Relaxed structures: R-3c IrF3(10-11) on Pm-3m Ca3BiN(100)

2 cells of IrF3(10-11) on 2 of Ca3BiN(100), with [1-210] along [001]; the film is strained by +2.7% and −0.2% in the plane and −1.4% along its normal. The learned potential PET-MAD placed the film on the substrate, for up to three pairs of terminations. DFT then relaxed up to 6 Å on each side of the interface, with the rest of the substrate held and the rest of the film rigid, and the same atoms of each slab alone.

The interface (10 Bi, 30 Ca, 54 F, 18 Ir and 10 N atoms), relaxed in r2SCAN+rVV10:
122
Lattice="0 4.8769 0 -9.7538 0 0 0 0 56" pbc="T T F"
N -2.409 2.435 7.119
Ca -0.311 2.439 7.125
Ca -2.958 4.874 7.052
Bi -9.688 4.876 9.295
Ca -2.73 2.436 9.416
Ca -7.141 2.438 9.559
Bi -4.941 4.874 9.606
Ca -0.027 2.438 11.805
Ca -7.326 0.001 11.901
Ca -2.431 0 11.862
N -7.326 2.437 11.862
N -2.426 2.437 11.919
Ca -4.856 2.437 11.971
Bi -4.877 0 14.319
Bi 0 0 14.319
Ca -7.315 2.438 14.319
Ca -2.438 2.438 14.319
Ca -7.315 0 16.757
Ca -2.438 0 16.757
N -7.315 2.438 16.757
Ca -4.877 2.438 16.757
N -2.438 2.438 16.757
Ca 0 2.438 16.757
Bi -4.877 0 19.195
Bi 0 0 19.195
Ca -7.315 2.438 19.195
Ca -2.438 2.438 19.195
Ca -7.315 0 21.634
Ca -2.438 0 21.634
N -7.315 2.438 21.634
Ca -4.877 2.438 21.634
N -2.438 2.438 21.634
Ca 0 2.438 21.634
Bi -4.877 0 24.072
Bi 0 0 24.072
Ca -7.315 2.438 24.072
Ca -2.438 2.438 24.072
Ca -4.874 2.345 26.442
Ca -0.011 2.435 26.445
N -2.473 2.423 26.483
Ca -2.429 4.858 26.463
Ca -7.304 0.017 26.647
N -7.33 2.444 26.585
Bi -4.754 4.473 28.74
Bi -0.179 4.858 28.778
Ca -2.262 2.359 28.908
Ca -7.387 2.489 28.996
N -6.57 0.451 29.714
Ir -2.564 4.79 30.272
Ca -4.926 1.504 31.282
Ca -8.171 4.777 31.473
F -0.96 0.143 31.692
F -6.405 3.142 31.664
F -8.893 2.118 31.96
F -3.902 4.615 32.209
F -1.904 2.619 32.476
F -6.439 0.61 32.838
Ir -0.591 1.385 33.196
Ir -5.428 3.841 33.312
F -4.357 2.132 33.591
F -9.027 4.715 33.632
F -2.016 0.51 34.315
F -6.941 2.971 34.312
F -9.72 2.311 34.911
F -4.617 4.537 34.995
Ir -3.557 1.344 35.3
Ir -8.455 3.817 35.323
F -7.274 0.539 35.586
F -2.477 3.008 35.585
F -5.097 2.187 36.285
F -0.222 4.666 36.313
F -2.865 0.574 37.012
F -7.742 3.013 37.012
Ir -6.633 1.364 37.293
Ir -1.756 3.802 37.293
F -0.648 2.154 37.574
F -5.525 4.592 37.574
F -8.177 0.534 38.285
F -3.3 2.973 38.285
F -5.95 2.151 39.006
F -1.073 4.59 39.006
Ir -9.716 1.362 39.286
Ir -4.839 3.8 39.286
F -3.727 0.571 39.566
F -8.604 3.009 39.566
F -1.506 2.192 40.28
F -6.383 4.631 40.28
F -9.034 0.574 40.998
F -4.157 3.013 40.998
Ir -3.048 1.364 41.279
Ir -7.925 3.802 41.279
F -6.817 2.154 41.56
F -1.94 4.592 41.56
F -4.592 0.534 42.27
F -9.469 2.973 42.27
F -2.364 2.151 42.992
F -7.241 4.59 42.992
Ir -6.131 1.362 43.271
Ir -1.254 3.8 43.271
F -0.142 0.571 43.551
F -5.019 3.009 43.551
F -7.712 2.112 44.27
F -2.736 4.665 44.326
F -5.441 0.553 44.957
F -0.537 2.995 44.96
Ir -9.247 1.309 45.304
Ir -4.301 3.808 45.263
F -3.104 2.261 45.685
F -8.288 4.453 45.679
F -5.939 2.933 45.972
F -1.118 0.585 46.284
F -8.492 1.996 47.032
F -3.721 4.625 47.12
Ir -7.353 3.624 47.243
F -6.428 0.488 47.39
Ir -2.378 1.523 47.498
F -1.221 2.964 47.626
Ir -4.819 1.352 48.026
F -8.656 4.266 48.45
F -6.11 2.744 48.644
F -3.412 2.473 48.937
F -1.626 0.625 48.956

The strained slab of R-3c IrF3(10-11) alone (54 F and 18 Ir atoms), relaxed in r2SCAN+rVV10:
72
Lattice="0 4.8769 0 -9.7538 0 0 0 0 32" pbc="T T F"
F -3.909 0.429 6.817
F -4.875 3.01 7.59
Ir -3.206 4.074 8.006
F -1.6 0.363 8.069
F -9.131 2.154 8.453
F -6.082 0.427 8.854
F -1.983 2.86 9.122
Ir -5.112 3.807 9.41
Ir -0.7 1.361 9.549
F -4.376 2.036 9.927
F -9.223 4.692 9.856
F -6.896 3.14 10.412
F -2.122 0.417 10.676
F -9.588 2.218 11.15
F -4.847 4.625 11.24
Ir -8.441 3.835 11.5
Ir -3.644 1.311 11.598
F -7.362 0.614 11.822
F -2.489 2.939 11.858
F -5.146 2.214 12.561
F -0.231 4.606 12.553
F -2.891 0.559 13.26
F -7.768 2.997 13.26
Ir -6.659 1.348 13.541
Ir -1.782 3.787 13.541
F -0.674 2.138 13.822
F -5.551 4.577 13.822
F -8.203 0.519 14.532
F -3.326 2.957 14.532
F -5.975 2.136 15.254
F -1.098 4.574 15.254
Ir -9.742 1.347 15.533
Ir -4.865 3.785 15.533
F -3.753 0.555 15.813
F -8.63 2.994 15.813
F -1.531 2.177 16.528
F -6.408 4.616 16.528
F -9.06 0.559 17.245
F -4.183 2.997 17.245
Ir -3.074 1.348 17.526
Ir -7.95 3.787 17.526
F -6.842 2.138 17.807
F -1.966 4.577 17.807
F -4.617 0.519 18.518
F -9.494 2.957 18.518
F -2.39 2.136 19.239
F -7.267 4.574 19.239
Ir -6.157 1.347 19.519
Ir -1.28 3.785 19.519
F -0.168 0.555 19.799
F -5.045 2.994 19.799
F -7.738 2.097 20.518
F -2.761 4.65 20.574
F -5.466 0.538 21.204
F -0.563 2.98 21.208
Ir -4.327 3.792 21.51
Ir -9.273 1.294 21.552
F -3.13 2.245 21.932
F -8.313 4.437 21.927
F -5.965 2.918 22.219
F -1.143 0.57 22.531
F -8.518 1.981 23.28
F -3.747 4.61 23.368
Ir -7.379 3.609 23.49
F -6.454 0.472 23.638
Ir -2.404 1.508 23.746
F -1.246 2.949 23.873
Ir -4.844 1.336 24.273
F -8.682 4.25 24.697
F -6.135 2.728 24.892
F -1.652 0.61 25.204
F -3.438 2.457 25.185
